Relaxed structures: I41/amd Sn(100) on I4/mmm Pt2Si(100)

5 cells of Sn(100) on 4 of Pt2Si(100), with [010] along [001]; the film is strained by +2.0% and −1.1% in the plane and −0.7% along its normal. The learned potential PET-MAD placed the film on the substrate, for up to three pairs of terminations. DFT then relaxed up to 6 Å on each side of the interface, with the rest of the substrate held and the rest of the film rigid, and the same atoms of each slab alone.

The interface (Pt48Si24Sn40), relaxed in r2SCAN+rVV10:
112
Lattice="0 5.9544 0 -15.7516 0 0 0 0 34.56" pbc="T T F"
Si -13.783 2.977 6.905
Si -9.845 2.977 6.905
Si -5.907 2.977 6.905
Si -1.97 2.977 6.905
Pt -11.816 1.571 6.977
Pt -7.878 1.571 6.977
Pt -3.94 1.571 6.977
Pt -0.002 1.571 6.977
Pt -11.816 4.379 6.982
Pt -7.878 4.379 6.982
Pt -3.94 4.379 6.982
Pt -0.002 4.379 6.982
Si -11.813 0.001 8.799
Si -7.876 0.001 8.799
Si -3.938 0.001 8.799
Si 0 0.001 8.799
Pt -13.783 1.473 8.92
Pt -9.845 1.473 8.92
Pt -5.907 1.473 8.92
Pt -1.969 1.473 8.92
Pt -13.784 4.484 8.921
Pt -9.846 4.484 8.921
Pt -5.908 4.484 8.921
Pt -1.97 4.484 8.921
Pt -11.813 1.482 10.86
Pt -7.876 1.482 10.86
Pt -3.938 1.482 10.86
Pt 0 1.482 10.86
Si -13.782 2.978 10.851
Si -9.844 2.978 10.851
Si -5.906 2.978 10.851
Si -1.968 2.978 10.851
Pt -11.814 4.475 10.86
Pt -7.876 4.475 10.86
Pt -3.938 4.475 10.86
Pt -0.001 4.475 10.86
Si -11.83 0.001 12.804
Si -7.871 0.001 12.8
Si -3.929 0.001 12.83
Si -0.004 0.001 12.841
Pt -13.795 1.498 12.835
Pt -9.848 1.488 12.807
Pt -5.903 1.494 12.821
Pt -13.794 4.458 12.834
Pt -9.848 4.469 12.807
Pt -5.904 4.462 12.821
Pt -1.963 1.503 12.863
Pt -1.963 4.453 12.862
Pt -11.811 1.522 14.742
Pt -7.882 1.516 14.738
Pt -11.811 4.436 14.742
Pt -7.882 4.44 14.738
Pt -15.721 1.503 14.828
Pt -3.973 1.515 14.792
Si -9.845 2.979 14.796
Si -5.919 2.978 14.85
Pt -3.973 4.441 14.791
Pt -15.721 4.454 14.826
Si -13.781 2.978 14.878
Si -1.966 2.977 14.906
Si -11.781 0.002 16.562
Si -7.897 0.001 16.571
Si -15.703 0 16.728
Si -4.027 0 16.651
Pt -1.985 1.408 16.784
Pt -9.842 1.495 16.816
Pt -9.843 4.463 16.817
Pt -1.985 4.546 16.78
Pt -13.702 1.501 16.91
Pt -5.984 1.507 16.882
Pt -5.984 4.449 16.882
Pt -13.703 4.459 16.903
Sn -8.058 2.978 18.338
Sn -11.614 2.977 18.352
Sn -14.794 2.993 18.998
Sn -4.893 2.978 18.96
Sn -1.955 2.985 19.034
Sn -9.714 0.001 19.247
Sn -12.924 0.002 19.316
Sn -6.423 0.001 19.317
Sn -3.221 0.005 19.31
Sn -0.245 0.027 19.534
Sn -11.266 2.986 21.411
Sn -8.192 2.985 21.407
Sn -14.331 2.991 21.964
Sn -5.147 2.988 21.957
Sn -1.859 2.99 22.036
Sn -14.295 0.014 22.2
Sn -11.146 0.009 22.168
Sn -8.042 0.009 22.198
Sn -4.868 0.011 22.195
Sn -1.733 0.013 22.226
Sn -12.848 0.011 24.944
Sn -9.698 0.011 24.944
Sn -6.548 0.011 24.944
Sn -3.397 0.011 24.944
Sn -0.247 0.011 24.944
Sn -15.719 2.984 24.943
Sn -12.569 2.984 24.943
Sn -9.419 2.984 24.943
Sn -6.268 2.984 24.943
Sn -3.118 2.984 24.943
Sn -14.257 0.017 27.682
Sn -11.107 0.017 27.682
Sn -7.956 0.017 27.682
Sn -4.806 0.017 27.682
Sn -1.656 0.017 27.682
Sn -14.322 2.997 27.679
Sn -11.171 2.997 27.679
Sn -8.021 2.997 27.679
Sn -4.871 2.997 27.679
Sn -1.72 2.997 27.679

The strained slab of I41/amd Sn(100) alone (Sn40), relaxed in r2SCAN+rVV10:
40
Lattice="0 5.9544 0 -15.7516 0 0 0 0 21.6" pbc="T T F"
Sn -12.725 0.021 6.633
Sn -9.577 0.021 6.636
Sn -6.423 0.021 6.634
Sn -3.276 0.022 6.633
Sn -0.124 0.021 6.636
Sn -12.752 2.999 6.636
Sn -9.599 2.998 6.635
Sn -6.452 2.999 6.636
Sn -3.299 2.999 6.636
Sn -0.15 2.999 6.633
Sn -14.265 0.021 9.297
Sn -11.117 0.021 9.297
Sn -7.965 0.021 9.295
Sn -4.815 0.022 9.297
Sn -1.666 0.022 9.297
Sn -14.358 2.999 9.297
Sn -11.205 2.999 9.296
Sn -8.056 2.999 9.298
Sn -4.906 2.999 9.296
Sn -1.754 3 9.297
Sn -12.871 0.017 12.267
Sn -9.721 0.017 12.267
Sn -6.571 0.017 12.267
Sn -3.42 0.017 12.267
Sn -0.27 0.017 12.267
Sn -15.742 2.99 12.266
Sn -12.592 2.99 12.266
Sn -9.442 2.99 12.266
Sn -6.291 2.99 12.266
Sn -3.141 2.99 12.266
Sn -14.28 0.023 15.005
Sn -11.13 0.023 15.005
Sn -7.979 0.023 15.005
Sn -4.829 0.023 15.005
Sn -1.679 0.023 15.005
Sn -14.345 3.002 15.002
Sn -11.194 3.002 15.002
Sn -8.044 3.002 15.002
Sn -4.894 3.002 15.002
Sn -1.743 3.002 15.002
